Crystal record: CaSr2PdO5 (Immm)

CaSr2PdO5 was derived from BaSr2PdO5 (Immm; itself a constructed crystal) by replacing Ba by Ca.

Method
VASP relaxed the cell in r2SCAN, with PBE PAW potentials (O, Ca_sv, Sr_sv, Pd), a 520 eV cutoff, Gaussian smearing of 0.1 eV. That geometry also served for the hybrid HSE06 (VASP). A copy was also relaxed with PBEsol (VASP) and the machine-learned potential PET-MAD-S 1.6.

Computing times, on virtual CPUs of a shared Intel Xeon server
Method | k-points | One run
r2SCAN (VASP) | 8×8×8 | not given
r2SCAN (GPAW) | 8×8×8 | 22 min on 8 CPUs
PBEsol (VASP) | 8×8×8 | not given
HSE06 (VASP) | 5×5×5 | not given
PET-MAD-S 1.6 | n/a | under 1 s on 1 CPU
PBEsol+DMFT (w2dynamics) | 10×10×10 | not given
One run is the wall time to compute the 9-atom cell from scratch, at fixed geometry with those k-points, plus any analysis of its bands, orbitals and charges, which differs between methods. DMFT's k-points and times are for primitive cells, which can have fewer atoms, and one run covers its bands and all the iterations of its loop.

The density of states is a broadened average over interpolated bands, and can be 20% or more from the value at the Fermi level itself.

Properties
Property | Method and value
Band gap (eV) | r2SCAN gives 0.06, HSE06 gives 1.40, PBEsol gives 0.00
Formation energy (eV/atom) | r2SCAN gives −2.194, PBEsol gives −2.060
Volume per atom (Å³) | r2SCAN gives 14.44, PBEsol gives 14.18, PET-MAD-S 1.6 gives 14.45
Density of states at E_F (states/eV per atom) | PBEsol gives 0.27

Dynamical mean-field theory (PBEsol+DMFT in w2dynamics; U = 5.2 eV and J = 0.7 eV on Pd d; a static U of 8 eV on O p) describes the paramagnet at 600 K. Such results depend on U and J, and a gap is typically 0.6 eV off. The paramagnet is an insulator, whose states are 52% Pd d just below the gap and 71% just above. It has a gap of about 1.0 eV and no large unscreened d moment.

Stability
At 0 K, PET-MAD-S 1.6 finds it unstable against strain.

Structure
The crystal is orthorhombic (Immm). Its primitive cell in extended XYZ format, in Å:
9
Lattice="-3.8513 0 0 0 5.7501 0 1.9257 -2.875 -5.8688" pbc="T T T"
O 0 2.875 0
O -1.926 4.307 -1.438
O 0 -1.432 -4.431
O -1.926 1.443 -1.438
O 0 1.432 -4.431
Sr 0 2.875 -2.455
Sr -1.926 0 -3.414
Pd -1.926 2.875 0
Ca 0 0 0